Relaxed crystal structures

Rb2Nb2P2S11 (P21/m), relaxed in r2SCAN+rVV10:
{"group": "P2_1/m", "cell": {"a": 6.737, "b": 7.047, "c": 18.317, "beta": 98.02}, "sites": [["Rb", "2e", 0.2272, 0.25, 0.0088], ["Rb", "2e", 0.2549, 0.25, 0.4957], ["Nb", "4f", 0.3, 0.0498, 0.7445], ["P", "2e", 0.688, 0.25, 0.3954], ["P", "2e", 0.7964, 0.25, 0.1238], ["S", "2e", 0.0516, 0.25, 0.6838], ["S", "2e", 0.4397, 0.25, 0.8489], ["S", "2e", 0.5374, 0.25, 0.1758], ["S", "2e", 0.613, 0.25, 0.7687], ["S", "2e", 0.7318, 0.25, 0.014], ["S", "2e", 0.7739, 0.25, 0.5032], ["S", "2e", 0.9052, 0.25, 0.3264], ["S", "4f", 0.0448, 0.5157, 0.8363], ["S", "4f", 0.4892, 0.5205, 0.6397]]}

Cs3NbS4 (Pnma), relaxed in r2SCAN+rVV10:
{"group": "Pnma", "cell": {"a": 9.91, "b": 11.483, "c": 9.935}, "sites": [["Cs", "8d", 0.0461, 0.9606, 0.2918], ["Cs", "4c", 0.6488, 0.25, 0.4127], ["Nb", "4c", 0.2222, 0.25, 0.518], ["S", "8d", 0.3323, 0.0855, 0.4526], ["S", "4c", 0.0091, 0.25, 0.4298], ["S", "4c", 0.2075, 0.25, 0.7465]]}

Tl4Nb2S11 (C2), relaxed in r2SCAN+rVV10:
{"group": "C2", "cell": {"a": 7.509, "b": 12.529, "c": 9.277, "beta": 101.75}, "sites": [["Tl", "2a", 0, 0.614, 0], ["Tl", "2b", 0, 0.7227, 0.5], ["Tl", "4c", 0.99, 0.2994, 0.7262], ["Nb", "4c", 0.0073, 0.0008, 0.8123], ["S", "2a", 0, 0.1418, 0], ["S", "4c", 0.2359, 0.9138, 1.0129], ["S", "4c", 0.1907, 0.0903, 0.6925], ["S", "4c", 0.1183, 0.8173, 0.8386], ["S", "4c", 0.7837, 0.9282, 0.6014], ["S", "4c", 0.6926, 0.058, 0.7034]]}

Tl2CuNbS4 (Fddd), relaxed in r2SCAN+rVV10:
{"group": "Fddd", "origin": 2, "cell": {"a": 5.549, "b": 12.902, "c": 22.634}, "sites": [["Cu", "8a", 0.125, 0.125, 0.125], ["Nb", "8b", 0.125, 0.125, 0.625], ["Tl", "16g", 0.125, 0.125, 0.4471], ["S", "32h", 0.3809, 0.226, 0.0676]]}

Tl3Cu3Nb2S8 (C2), relaxed in r2SCAN+rVV10:
{"group": "C2", "cell": {"a": 22.686, "b": 5.512, "c": 7.234, "beta": 122.93}, "sites": [["Cu", "2a", 0, 0, 0], ["Cu", "4c", 0.874, 0.4993, -0.0714], ["Nb", "4c", 0.8678, -0.001, -0.0724], ["Tl", "2b", 0, 0.255, 0.5], ["Tl", "4c", 0.8223, 0.7667, 0.3514], ["S", "4c", 0.8336, 0.2592, 0.0998], ["S", "4c", 0.7807, 0.7427, 0.6897], ["S", "4c", 0.9059, 0.2347, 0.748], ["S", "4c", 0.9621, 0.7624, 0.1801]]}
